Relaxed structures from a DFT study of Rh(111) under a methylated silica monolayer that faces it with 2 methyl groups and 2 hydroxyl groups per Si8O12 cell

They can include metastable forms and reference structures, such as a clean host or a free molecule. Learned potentials proposed many of the starting structures, and made any amorphous part.

A slab (C6H20O14Rh52Si8), relaxed in r2SCAN+rVV10 with the first 26 atoms held:
100
Lattice="9.3751 2.3197 0 -6.6965 6.9592 0 0 0 30" pbc="T T F"
Rh 0 0 7.5
Rh -1.339 2.32 7.5
Rh 1.339 2.32 7.5
Rh 4.018 2.32 7.5
Rh 6.697 2.32 7.5
Rh -2.679 4.639 7.5
Rh 0 4.639 7.5
Rh 2.679 4.639 7.5
Rh 5.357 4.639 7.5
Rh -4.018 6.959 7.5
Rh -1.339 6.959 7.5
Rh 1.339 6.959 7.5
Rh 4.018 6.959 7.5
Rh 0 1.546 9.687
Rh 2.679 1.546 9.687
Rh 5.357 1.546 9.687
Rh -1.339 3.866 9.687
Rh 1.339 3.866 9.687
Rh 4.018 3.866 9.687
Rh 6.697 3.866 9.687
Rh -5.357 6.186 9.687
Rh -2.679 6.186 9.687
Rh 0 6.186 9.687
Rh 2.679 6.186 9.687
Rh 5.357 6.186 9.687
Rh 1.339 8.506 9.687
Rh 1.338 0.773 11.833
Rh -2.671 3.09 11.849
Rh 2.676 3.093 11.825
Rh 5.36 3.094 11.829
Rh -4.018 5.41 11.83
Rh -1.339 5.412 11.826
Rh 1.34 5.409 11.83
Rh 4.02 5.414 11.831
Rh -2.679 7.733 11.835
Rh -0.001 7.735 11.83
Rh 2.671 7.735 11.833
Rh -0.006 3.089 11.851
Rh 8.037 3.1 11.858
Rh 1.346 2.312 13.98
Rh 4.022 2.314 13.985
Rh 6.692 2.315 13.988
Rh -0.001 4.642 13.981
Rh 2.682 4.648 13.982
Rh 5.349 4.635 13.981
Rh -2.683 4.653 13.985
Rh -6.684 6.948 13.998
Rh -4.017 6.951 14
Rh -1.345 6.959 13.987
Rh 1.343 6.961 13.992
Rh 4.019 6.963 13.995
Rh -1.327 2.313 14.089
H 3.202 2.585 16.168
H 5.26 6.379 16.194
H 1 6.976 16.327
O -1.424 2.397 16.442
H -2.306 2.827 16.541
H 3.628 4.257 16.628
H 0.25 5.391 16.644
H -0.707 6.881 16.811
C 3.065 3.37 16.931
H 2 3.613 16.96
O 5.568 5.989 17.04
C 0.281 6.436 16.967
O 0.46 1.057 17.747
Si -0.782 2.067 17.915
O -4.745 5.902 18.124
Si -3.897 4.562 18.409
O 5.231 2.365 18.496
Si 3.639 2.697 18.534
O -0.267 3.424 18.652
Si 0.836 6.619 18.705
Si -5.145 7.34 18.766
O 2.873 1.308 18.861
O 7.419 3.808 18.865
O -2.411 4.952 18.891
O 2.35 6.064 18.871
O 0.831 8.18 19.137
Si 6.58 2.515 19.381
Si -1.042 4.491 19.629
O 4.835 5.967 19.584
O 3.36 3.757 19.747
O -0.104 5.806 19.763
Si 3.356 5.372 19.941
C -5.814 7.149 20.474
H 2.709 8.791 20.499
H 0.569 1.158 20.874
H -5.033 6.759 21.133
C 6.208 2.683 21.178
H -2.011 2.937 21.253
C -1.354 3.804 21.306
H 5.63 3.585 21.386
H 5.624 1.825 21.519
C 2.916 5.74 21.69
H 7.129 2.719 21.764
H -0.419 3.503 21.784
H -1.83 4.555 21.94
H 1.919 5.358 21.917
H 2.919 6.814 21.884
H 3.624 5.27 22.376

A slab (C6H20O14Rh52Si8), relaxed in r2SCAN+rVV10 with the first 26 atoms held:
100
Lattice="9.3751 2.3197 0 -6.6965 6.9592 0 0 0 30" pbc="T T F"
Rh 0 0 7.5
Rh -1.339 2.32 7.5
Rh 1.339 2.32 7.5
Rh 4.018 2.32 7.5
Rh 6.697 2.32 7.5
Rh -2.679 4.639 7.5
Rh 0 4.639 7.5
Rh 2.679 4.639 7.5
Rh 5.357 4.639 7.5
Rh -4.018 6.959 7.5
Rh -1.339 6.959 7.5
Rh 1.339 6.959 7.5
Rh 4.018 6.959 7.5
Rh 0 1.546 9.687
Rh 2.679 1.546 9.687
Rh 5.357 1.546 9.687
Rh -1.339 3.866 9.687
Rh 1.339 3.866 9.687
Rh 4.018 3.866 9.687
Rh 6.697 3.866 9.687
Rh -5.357 6.186 9.687
Rh -2.679 6.186 9.687
Rh 0 6.186 9.687
Rh 2.679 6.186 9.687
Rh 5.357 6.186 9.687
Rh 1.339 8.506 9.687
Rh -2.679 3.092 11.829
Rh 0.001 3.092 11.828
Rh 2.677 3.09 11.826
Rh 5.359 3.094 11.825
Rh 8.043 3.089 11.847
Rh -4.019 5.413 11.833
Rh -1.341 5.419 11.843
Rh 1.339 5.415 11.831
Rh 4.013 5.417 11.827
Rh -2.681 7.731 11.832
Rh 0.003 7.732 11.831
Rh 1.331 0.768 11.859
Rh 2.68 7.738 11.853
Rh -1.339 2.337 13.979
Rh 1.339 2.326 13.989
Rh 4.018 2.33 13.974
Rh 6.689 2.322 13.97
Rh -2.68 4.628 13.999
Rh 0.005 4.637 13.99
Rh 2.683 4.64 13.988
Rh 5.354 4.641 13.993
Rh 1.342 6.945 13.985
Rh 4.031 6.945 13.998
Rh -4.012 6.953 13.985
Rh -1.34 6.956 14.015
Rh 2.688 9.264 14.087
H 6.681 4.09 16.053
H -1.445 6.738 16.17
O 9.212 2.3 16.407
H 4.528 1.383 16.533
H 8.443 2.911 16.521
H 1.345 3.633 16.541
H -0.4 8.137 16.608
H 3.102 3.518 16.708
C -1.361 7.653 16.796
H 2.09 2.068 16.908
O 7.072 3.83 16.922
C 2.152 3.144 17.104
O -5.059 5.442 17.645
Si 2.944 8.582 17.836
O -3.023 3.798 18.046
Si 6.534 4.535 18.291
O 1.771 7.611 18.365
Si -1.486 7.089 18.541
Si -3.852 5.051 18.674
O 5.127 3.912 18.789
O -2.886 6.336 18.793
O 0.476 0.485 18.927
Si 1.977 3.525 18.891
O -0.269 6.078 18.903
O 2.164 5.117 19.165
O -1.767 1.84 19.438
O 0.517 3.08 19.444
Si 1.247 6.437 19.364
O 5.328 1.38 19.578
Si -0.194 1.676 19.815
O 3.063 2.726 19.808
Si 4.678 2.823 19.925
H 4.172 6.146 20.33
C 4.897 6.961 20.359
H -4.944 5.519 20.812
H -3.645 4.339 20.999
C 1.265 6.97 21.129
H 0.636 7.852 21.261
H 2.269 7.192 21.492
C -0.014 1.306 21.607
C 5.182 3.31 21.627
H 6.265 3.426 21.698
H 0.853 6.171 21.751
H 1.046 1.22 21.857
H 8.867 2.695 21.887
H 4.719 4.254 21.919
H -0.435 2.112 22.212
H 4.871 2.546 22.343

A slab (C6H20O14Rh52Si8), relaxed in r2SCAN+rVV10 with the first 26 atoms held:
100
Lattice="9.3751 2.3197 0 -6.6965 6.9592 0 0 0 30" pbc="T T F"
Rh 0 0 7.5
Rh -1.339 2.32 7.5
Rh 1.339 2.32 7.5
Rh 4.018 2.32 7.5
Rh 6.697 2.32 7.5
Rh -2.679 4.639 7.5
Rh 0 4.639 7.5
Rh 2.679 4.639 7.5
Rh 5.357 4.639 7.5
Rh -4.018 6.959 7.5
Rh -1.339 6.959 7.5
Rh 1.339 6.959 7.5
Rh 4.018 6.959 7.5
Rh 0 1.546 9.687
Rh 2.679 1.546 9.687
Rh 5.357 1.546 9.687
Rh -1.339 3.866 9.687
Rh 1.339 3.866 9.687
Rh 4.018 3.866 9.687
Rh 6.697 3.866 9.687
Rh -5.357 6.186 9.687
Rh -2.679 6.186 9.687
Rh 0 6.186 9.687
Rh 2.679 6.186 9.687
Rh 5.357 6.186 9.687
Rh 1.339 8.506 9.687
Rh 1.339 0.768 11.828
Rh 0 3.093 11.83
Rh 2.68 3.094 11.825
Rh 5.359 3.094 11.829
Rh 8.035 3.093 11.828
Rh -1.345 5.41 11.848
Rh 1.34 5.413 11.822
Rh 4.02 5.416 11.831
Rh -2.679 7.731 11.833
Rh 0.002 7.728 11.839
Rh 2.678 7.732 11.841
Rh -2.68 3.103 11.855
Rh -4.011 5.41 11.852
Rh 0.002 0.01 13.995
Rh -1.335 2.304 13.982
Rh 1.346 2.314 13.993
Rh 4.016 2.317 13.988
Rh 6.698 2.322 13.987
Rh 0.008 4.633 13.969
Rh 2.681 4.629 13.974
Rh 5.355 4.635 13.991
Rh -4.028 6.974 13.997
Rh -1.343 6.973 13.986
Rh 1.34 6.96 14.015
Rh 4.015 6.96 13.986
Rh -2.682 4.654 14.085
H 0.024 2.878 16.052
H 1.469 7.19 16.165
O -2.514 4.666 16.408
H 5.376 3.344 16.543
H -1.743 4.058 16.521
H 2.184 5.584 16.535
H 0.416 5.796 16.601
H 3.618 3.46 16.701
C 1.378 6.276 16.793
O -0.366 3.142 16.921
H 4.631 4.91 16.905
C 4.567 3.834 17.101
O -4.312 6.167 17.645
Si -2.939 5.349 17.836
O 0.351 0.854 18.046
Si 0.172 2.438 18.29
O -1.766 6.324 18.357
Si 1.494 6.843 18.537
Si -5.516 6.562 18.676
O 1.579 3.059 18.786
O 2.893 7.597 18.799
Si 4.731 3.452 18.888
O -3.144 4.171 18.933
O 0.276 7.854 18.892
O 4.542 1.86 19.16
O -0.901 2.815 19.437
Si -1.24 7.497 19.356
O 6.189 3.896 19.45
O 1.372 5.592 19.573
Si -2.473 2.98 19.819
O 3.641 4.253 19.799
Si 2.028 4.151 19.921
H 2.535 0.83 20.326
C -4.886 6.975 20.358
H -4.421 6.098 20.813
H 0.978 0.321 20.999
C -1.255 6.964 21.121
H -0.632 6.078 21.251
H -2.259 6.749 21.488
C -2.647 3.35 21.612
C 1.53 3.664 21.624
H 0.448 3.54 21.698
H -0.835 7.76 21.741
H 2.001 2.725 21.918
H -2.147 4.278 21.891
H 5.669 5.762 21.865
H -2.229 2.541 22.215
H 1.837 4.432 22.338

A slab (C6H20O14Rh52Si8), relaxed in r2SCAN+rVV10 with the first 26 atoms held:
100
Lattice="9.3751 2.3197 0 -6.6965 6.9592 0 0 0 30" pbc="T T F"
Rh 0 0 7.5
Rh -1.339 2.32 7.5
Rh 1.339 2.32 7.5
Rh 4.018 2.32 7.5
Rh 6.697 2.32 7.5
Rh -2.679 4.639 7.5
Rh 0 4.639 7.5
Rh 2.679 4.639 7.5
Rh 5.357 4.639 7.5
Rh -4.018 6.959 7.5
Rh -1.339 6.959 7.5
Rh 1.339 6.959 7.5
Rh 4.018 6.959 7.5
Rh 0 1.546 9.687
Rh 2.679 1.546 9.687
Rh 5.357 1.546 9.687
Rh -1.339 3.866 9.687
Rh 1.339 3.866 9.687
Rh 4.018 3.866 9.687
Rh 6.697 3.866 9.687
Rh -5.357 6.186 9.687
Rh -2.679 6.186 9.687
Rh 0 6.186 9.687
Rh 2.679 6.186 9.687
Rh 5.357 6.186 9.687
Rh 1.339 8.506 9.687
Rh 1.338 0.772 11.836
Rh -2.677 3.091 11.822
Rh -0.001 3.09 11.828
Rh 2.681 3.093 11.83
Rh 5.363 3.087 11.846
Rh -4.017 5.413 11.836
Rh -1.339 5.415 11.827
Rh 1.336 5.417 11.826
Rh 4.017 5.412 11.829
Rh -2.678 7.732 11.834
Rh 2.676 7.735 11.834
Rh 8.027 3.091 11.863
Rh 0.001 7.738 11.853
Rh -1.334 2.323 13.99
Rh 1.346 2.325 13.989
Rh 4.004 2.317 13.981
Rh -2.681 4.645 13.979
Rh 0.012 4.647 13.98
Rh 2.674 4.639 13.996
Rh 5.355 4.654 13.966
Rh -1.341 6.948 13.986
Rh 1.352 6.947 14
Rh -6.683 6.954 13.992
Rh -4.021 6.959 14.007
Rh 4.014 6.952 13.995
Rh 6.703 2.304 14.086
H 4.113 4.342 16.058
H -0.805 3.369 16.171
O 6.5 2.337 16.397
H 2.467 0.62 16.529
H 5.778 3.006 16.489
H -2.282 4.274 16.58
H -4.253 5.814 16.73
H -2.236 2.513 16.795
C -1.651 3.43 16.877
O 4.594 4.154 16.9
H -2.735 6.72 16.952
C -3.817 6.742 17.111
O 0.91 7.237 17.649
Si 0.137 8.634 17.86
O 2.444 5.122 18.037
Si 3.997 4.786 18.282
O 5.437 1.432 18.644
Si -0.943 3.639 18.555
O -0.12 5.025 18.636
Si 1.19 5.964 18.636
O 4.786 6.118 18.744
O 7.689 2.711 18.754
O 0.031 2.39 18.917
Si -4.229 6.967 18.889
O -5.834 6.856 19.122
Si -0.339 0.917 19.499
O 2.95 1.454 19.454
O 4.266 3.703 19.451
Si 4.407 2.105 19.715
O -2.102 3.639 19.703
O -3.496 5.868 19.843
Si -3.582 4.252 19.953
C 1.551 6.532 20.353
H 2.422 7.19 20.365
H 0.7 7.076 20.772
H 1.752 5.676 21.003
C -0.597 0.986 21.322
C 4.982 1.833 21.441
H -1.418 1.662 21.567
H 5.972 2.263 21.601
C 5.219 6.049 21.621
H 8.56 2.321 21.74
H 5.159 4.962 21.687
H -1.666 7.722 21.656
H 0.306 1.364 21.807
H 4.234 6.459 21.853
H 4.293 2.288 22.156
H -3.457 4.083 22.381

A slab (C6H20O14Rh52Si8), relaxed in r2SCAN+rVV10 with the first 26 atoms held:
100
Lattice="9.3751 2.3197 0 -6.6965 6.9592 0 0 0 30" pbc="T T F"
Rh 0 0 7.5
Rh -1.339 2.32 7.5
Rh 1.339 2.32 7.5
Rh 4.018 2.32 7.5
Rh 6.697 2.32 7.5
Rh -2.679 4.639 7.5
Rh 0 4.639 7.5
Rh 2.679 4.639 7.5
Rh 5.357 4.639 7.5
Rh -4.018 6.959 7.5
Rh -1.339 6.959 7.5
Rh 1.339 6.959 7.5
Rh 4.018 6.959 7.5
Rh 0 1.546 9.687
Rh 2.679 1.546 9.687
Rh 5.357 1.546 9.687
Rh -1.339 3.866 9.687
Rh 1.339 3.866 9.687
Rh 4.018 3.866 9.687
Rh 6.697 3.866 9.687
Rh -5.357 6.186 9.687
Rh -2.679 6.186 9.687
Rh 0 6.186 9.687
Rh 2.679 6.186 9.687
Rh 5.357 6.186 9.687
Rh 1.339 8.506 9.687
Rh 1.339 0.773 11.822
Rh -2.679 3.091 11.833
Rh 0.002 3.088 11.838
Rh 2.678 3.092 11.841
Rh 8.03 3.09 11.849
Rh -4.017 5.414 11.826
Rh -1.338 5.414 11.83
Rh 1.338 5.412 11.828
Rh 4.018 5.408 11.829
Rh -2.676 7.735 11.832
Rh 2.678 7.733 11.831
Rh 5.364 3.09 11.853
Rh -0.002 7.742 11.854
Rh -1.343 2.332 13.987
Rh 1.339 2.319 14.013
Rh 4.015 2.32 13.987
Rh -2.681 4.637 13.99
Rh 0.002 4.641 13.987
Rh 2.68 4.648 13.996
Rh 5.347 4.653 13.998
Rh -4.016 6.949 13.975
Rh 1.343 6.942 13.981
Rh -6.689 6.952 13.97
Rh -1.342 6.954 13.99
Rh 4.025 6.953 13.994
Rh 6.693 2.332 14.086
H 2.697 7.474 16.063
H 1.451 2.507 16.182
O 6.853 2.315 16.412
H 2.173 0.904 16.546
H 0.924 8.661 16.522
H 0.405 1.109 16.613
H -1.34 5.53 16.554
H -3.096 5.679 16.716
C 1.365 1.592 16.808
H -2.059 7.115 16.883
O 2.3 7.732 16.93
C -2.139 6.045 17.104
O 5.05 3.8 17.659
Si 6.423 2.979 17.847
O 3.014 5.443 18.06
Si 2.837 7.027 18.3
O 7.595 3.947 18.384
Si 1.482 2.151 18.555
Si 3.845 4.192 18.69
O 2.88 2.907 18.814
O 4.248 7.645 18.795
O 6.212 1.789 18.929
O 0.262 3.157 18.92
Si -1.973 5.702 18.899
O -2.167 4.116 19.205
Si -1.251 2.793 19.388
O -0.514 6.154 19.449
O 1.765 7.408 19.446
O 1.365 0.897 19.587
O -3.06 6.521 19.797
Si 0.19 7.562 19.82
Si -4.673 6.415 19.928
H 5.201 5.416 20.344
C 4.475 4.603 20.373
H 4.94 3.725 20.826
H 3.643 4.907 21.014
C -1.263 2.248 21.15
H -0.64 1.361 21.273
H 7.108 4.351 21.513
C -5.162 5.924 21.633
C 0.003 7.93 21.612
H 3.132 8.118 21.711
H -0.844 3.04 21.775
H 7.194 1.9 21.896
H -4.689 4.984 21.922
H -1.057 8.016 21.858
H 0.422 7.121 22.215
H -4.853 6.69 22.347

A slab (C6H20O14Si8), relaxed in r2SCAN+rVV10 with the first 48 atoms held:
48
Lattice="9.3751 2.3197 0 -6.6965 6.9592 0 0 0 30" pbc="T T F"
Si 4.52 3.502 18.633
H 1.826 6.132 15.695
H 0.49 5.011 15.99
H 4.555 3.763 16.204
H 2.143 4.513 16.341
C 1.454 5.356 16.367
H -2.32 4.955 16.534
H 6.059 4.325 16.93
C 4.972 4.316 17.048
H 4.609 5.343 17.005
H -0.863 3.025 17.329
O -0.388 2.18 17.362
O -1.996 4.59 17.36
Si 1.264 6.001 18.076
O 0.128 7.155 18.118
O -4.321 5.288 18.413
O 5.058 1.986 18.625
O 2.666 6.617 18.631
O -6.406 6.927 18.567
Si -2.751 5.09 18.733
Si -0.255 1.466 18.806
O 2.92 3.431 18.837
O 0.771 4.844 19.129
Si 3.598 7.852 19.109
Si -0.989 7.599 19.208
O -2.163 6.476 19.285
O 7.681 3.723 19.566
O 0.751 2.27 19.801
Si 1.634 3.632 19.8
O -2.464 3.941 19.825
O 5.145 4.293 19.926
Si 6.656 4.735 20.33
C -0.278 7.813 20.896
C 3.785 7.878 20.944
H 0.509 8.568 20.889
H -4.948 6.387 21.251
H 0.143 6.869 21.251
H 4.239 6.948 21.295
H 2.822 7.993 21.446
C 2.106 4.037 21.533
H 2.709 4.946 21.557
H -1.047 8.125 21.607
H 2.695 3.232 21.979
H 1.221 4.193 22.153
C 6.889 4.667 22.152
H -1.467 2.639 22.414
H 6.718 3.658 22.532
H 6.201 5.343 22.662

A slab (C6H20O14Si8), relaxed in r2SCAN+rVV10 with the first 48 atoms held:
48
Lattice="9.3751 2.3197 0 -6.6965 6.9592 0 0 0 30" pbc="T T F"
Si 2.065 2.717 18.662
H 2.217 2.53 16.222
H -1.533 5.652 16.24
H -0.135 6.732 16.403
H -1.767 7.394 16.451
H 0.788 3.459 16.704
C -1.153 6.541 16.748
H 0.786 1.7 16.844
H 2.874 5.875 16.904
C 1.406 2.592 16.95
H 5.139 5.869 16.988
O 5.928 5.309 17.052
O 3.405 6.658 17.082
O 1.542 8.181 18.242
O 6.334 3.05 18.374
Si 2.988 7.502 18.426
Si 6.296 4.668 18.484
O -5.282 6.332 18.605
Si -1.213 6.304 18.569
O 3.011 4.039 18.776
O -1.602 2.795 18.946
O -0.256 5.063 19.016
O 2.957 1.423 19.074
O -2.722 5.949 19.079
Si 7.048 1.838 19.182
O -0.741 7.621 19.397
Si -4.016 6.837 19.495
O 5.241 5.124 19.641
O 2.984 6.505 19.712
O 0.872 2.834 19.776
Si -0.533 3.658 19.792
Si 3.64 5.02 19.915
H 8.563 3.05 20.684
C 7.722 2.366 20.816
C -4.349 6.677 21.298
H 6.962 2.873 21.415
H 1.378 8.456 21.375
C -1.099 3.919 21.525
H -2.098 4.359 21.523
C 3.316 4.435 21.627
H -4.597 5.646 21.559
H -5.183 7.315 21.6
H 3.685 3.414 21.756
H 2.248 4.434 21.845
H -3.469 6.974 21.873
H -1.144 2.977 22.073
H -0.432 4.596 22.064
H 3.818 5.072 22.358

A slab (C6H20O14Si8), relaxed in r2SCAN+rVV10 with the first 48 atoms held:
48
Lattice="9.3751 2.3197 0 -6.6965 6.9592 0 0 0 30" pbc="T T F"
Si 3.621 1.754 18.597
H -0.078 4.985 16.081
H 2.943 1.634 16.252
H 5.054 5.718 16.345
H 4.548 2.364 16.424
H 1.431 5.85 16.406
H -0.114 6.678 16.607
C 0.397 5.722 16.732
H 3.091 3.311 16.793
C 3.545 2.321 16.851
H 6.504 3.826 16.928
O 6.984 2.985 17.005
O 5.465 5.381 17.144
Si 7.895 2.822 18.329
O 1.963 8.36 18.259
O -0.383 1.679 18.417
Si 0.32 5.169 18.485
Si 5.005 6.065 18.564
O 3.398 6.183 18.59
O 1.13 3.778 18.687
O -2.216 7.335 18.708
O -3.789 5.234 18.757
O -1.209 4.918 18.979
O 2.142 1.442 19.218
Si 0.782 2.331 19.335
Si 2.299 7.164 19.306
Si -2.441 5.886 19.401
O 0.96 6.271 19.507
O 4.316 2.861 19.563
O 6.988 2.854 19.686
O 5.611 5.123 19.724
Si 5.621 3.561 20.21
H -5.649 6.176 20.783
C 2.897 7.801 20.927
C 0.245 2.474 21.093
H -0.667 3.074 21.151
C -2.566 6.025 21.234
H 2.09 8.324 21.445
H 0.037 1.497 21.533
H -3.33 6.748 21.525
H -1.609 6.355 21.646
H 3.24 6.986 21.567
H 1.014 2.962 21.695
H -2.817 5.062 21.686
C 5.573 3.486 22.045
H 5.603 2.45 22.388
H 4.66 3.942 22.432
H 6.426 4.01 22.48

A slab (C6H20O14Si8), relaxed in r2SCAN+rVV10 with the first 48 atoms held:
48
Lattice="9.3751 2.3197 0 -6.6965 6.9592 0 0 0 30" pbc="T T F"
Si 0.788 6.647 18.607
H 3.392 2.495 15.962
H 0.778 6.873 16.169
H 5.043 6.434 16.294
H 3.655 4.166 16.474
O -1.22 2.556 16.647
H -2.104 2.952 16.605
C 3.16 3.229 16.736
H 2.081 3.398 16.731
H 0.025 5.349 16.666
H -0.861 6.873 16.828
C 0.125 6.409 16.91
O 5.565 6.074 17.014
O 0.534 1.154 17.958
Si -0.709 2.167 18.128
O -4.764 5.911 18.171
O 5.335 2.426 18.384
Si 3.725 2.65 18.387
Si -3.921 4.564 18.44
O 2.27 5.992 18.734
O 3.049 1.233 18.796
O -2.431 4.894 18.933
Si -5.037 7.364 18.859
O -0.2 3.472 18.966
O 7.469 3.861 19.026
O 0.922 8.219 18.995
Si 6.636 2.507 19.351
O 3.349 3.718 19.563
O 4.75 5.958 19.563
O -0.181 5.972 19.742
Si -1.061 4.609 19.763
Si 3.269 5.314 19.822
C -5.586 7.172 20.609
H 2.866 8.911 20.654
H 0.928 1.189 21.063
C 6.166 2.493 21.133
H -4.826 6.661 21.205
H 5.593 1.593 21.368
H 5.552 3.36 21.381
H -2.073 3.216 21.485
C -1.434 4.101 21.491
C 2.753 5.618 21.561
H 7.053 2.506 21.77
H 1.787 5.154 21.762
H 2.66 6.686 21.766
H -0.522 3.86 22.04
H -1.954 4.895 22.03
H 3.483 5.203 22.259
